Relaxed structures from a DFT study of atomic H adsorbed on Si(111), with one H on each top Si atom

They can include metastable forms and reference structures, such as a clean host or a free molecule. Learned potentials proposed many of the starting structures, and made any amorphous part.

A slab (H19Si54, net moment 1 μB), relaxed in r2SCAN+rVV10 with the first 27 atoms held:
73
Lattice="11.531 0 0 -5.7655 9.9862 0 0 0 27" pbc="T T F"
H 1.922 1.11 5
H 5.766 1.11 5
H 9.609 1.11 5
H 0 4.438 5
H 3.844 4.438 5
H 7.687 4.438 5
H -1.922 7.767 5
H 1.922 7.767 5
H 5.766 7.767 5
Si 1.922 1.11 6.496
Si 5.766 1.11 6.496
Si 9.609 1.11 6.496
Si 0 4.438 6.496
Si 3.844 4.438 6.496
Si 7.687 4.438 6.496
Si -1.922 7.767 6.496
Si 1.922 7.767 6.496
Si 5.766 7.767 6.496
Si 0 0 7.28
Si 3.844 0 7.28
Si 7.687 0 7.28
Si -1.922 3.329 7.28
Si 1.922 3.329 7.28
Si 5.766 3.329 7.28
Si -3.844 6.657 7.28
Si 0 6.657 7.28
Si 3.844 6.657 7.28
Si 0.006 0.003 9.624
Si 7.673 0.008 9.609
Si -1.915 3.329 9.629
Si 1.929 3.325 9.63
Si 5.768 3.342 9.641
Si -3.842 6.656 9.637
Si 0.002 6.651 9.629
Si 3.844 6.651 9.624
Si -1.933 9.977 9.641
Si 0.007 2.218 10.419
Si 3.852 2.214 10.419
Si 7.694 2.217 10.406
Si -1.919 5.546 10.425
Si 1.926 5.542 10.419
Si -3.861 8.866 10.45
Si 0.005 8.871 10.406
Si 3.838 8.88 10.354
Si 5.766 5.568 10.45
Si 7.722 2.185 12.749
Si 0.046 8.864 12.75
Si 3.807 8.898 12.662
Si 0.022 2.215 12.771
Si 3.869 2.204 12.77
Si -1.92 5.547 12.779
Si 1.936 5.53 12.771
Si 5.775 5.533 12.813
Si -3.826 8.876 12.813
Si 1.944 1.113 13.55
Si 5.799 1.09 13.522
Si 9.646 1.075 13.512
Si 0.006 4.435 13.534
Si 3.852 4.417 13.55
Si 7.704 4.387 13.521
Si -1.87 7.778 13.521
Si 1.97 7.753 13.512
Si 6.216 7.507 14.014
H 5.121 8.138 14.808
H 9.626 1.031 15.006
H 1.942 1.134 15.045
H 5.802 1.089 15.018
H 0.01 4.432 15.029
H 3.833 4.408 15.045
H 7.707 4.355 15.015
H -1.841 7.792 15.015
H 1.998 7.791 15.006
H 7.128 6.981 15.088

A slab (H19Si54, net moment 1 μB), relaxed in r2SCAN+rVV10 with the first 27 atoms held:
73
Lattice="11.531 0 0 -5.7655 9.9862 0 0 0 27" pbc="T T F"
H 1.922 1.11 5
H 5.766 1.11 5
H 9.609 1.11 5
H 0 4.438 5
H 3.844 4.438 5
H 7.687 4.438 5
H -1.922 7.767 5
H 1.922 7.767 5
H 5.766 7.767 5
Si 1.922 1.11 6.496
Si 5.766 1.11 6.496
Si 9.609 1.11 6.496
Si 0 4.438 6.496
Si 3.844 4.438 6.496
Si 7.687 4.438 6.496
Si -1.922 7.767 6.496
Si 1.922 7.767 6.496
Si 5.766 7.767 6.496
Si 0 0 7.28
Si 3.844 0 7.28
Si 7.687 0 7.28
Si -1.922 3.329 7.28
Si 1.922 3.329 7.28
Si 5.766 3.329 7.28
Si -3.844 6.657 7.28
Si 0 6.657 7.28
Si 3.844 6.657 7.28
Si 0.003 0.001 9.626
Si 3.841 0.001 9.626
Si 7.688 -0.001 9.632
Si -1.922 3.329 9.629
Si 1.922 3.326 9.627
Si 5.766 3.329 9.629
Si -3.843 6.657 9.629
Si 0.001 6.657 9.632
Si 3.843 6.657 9.632
Si 0.001 2.219 10.414
Si 3.844 2.219 10.414
Si 7.688 2.219 10.416
Si -1.921 5.547 10.416
Si 1.923 5.543 10.417
Si 5.766 5.547 10.416
Si -3.843 8.876 10.414
Si -0.003 8.878 10.415
Si 3.848 8.878 10.415
Si 0.001 2.219 12.765
Si 3.844 2.219 12.764
Si 7.689 2.219 12.767
Si -1.921 5.547 12.767
Si 1.923 5.54 12.777
Si 5.767 5.547 12.767
Si -3.843 8.876 12.766
Si -0.006 8.88 12.773
Si 3.852 8.88 12.773
Si 1.923 1.109 13.528
Si 5.766 1.113 13.532
Si 9.611 1.113 13.532
Si -0.002 4.435 13.534
Si 3.85 4.435 13.533
Si 7.689 4.437 13.53
Si -1.924 7.764 13.533
Si 1.923 7.768 13.452
Si 5.77 7.764 13.532
H 1.924 1.11 15.023
H 5.764 1.116 15.027
H 9.614 1.116 15.027
H -0.009 4.427 15.028
H 3.856 4.426 15.028
H 7.689 4.438 15.025
H -1.927 7.764 15.028
H 5.774 7.764 15.028
H 1.924 6.461 16.478
H 1.927 6.048 17.096
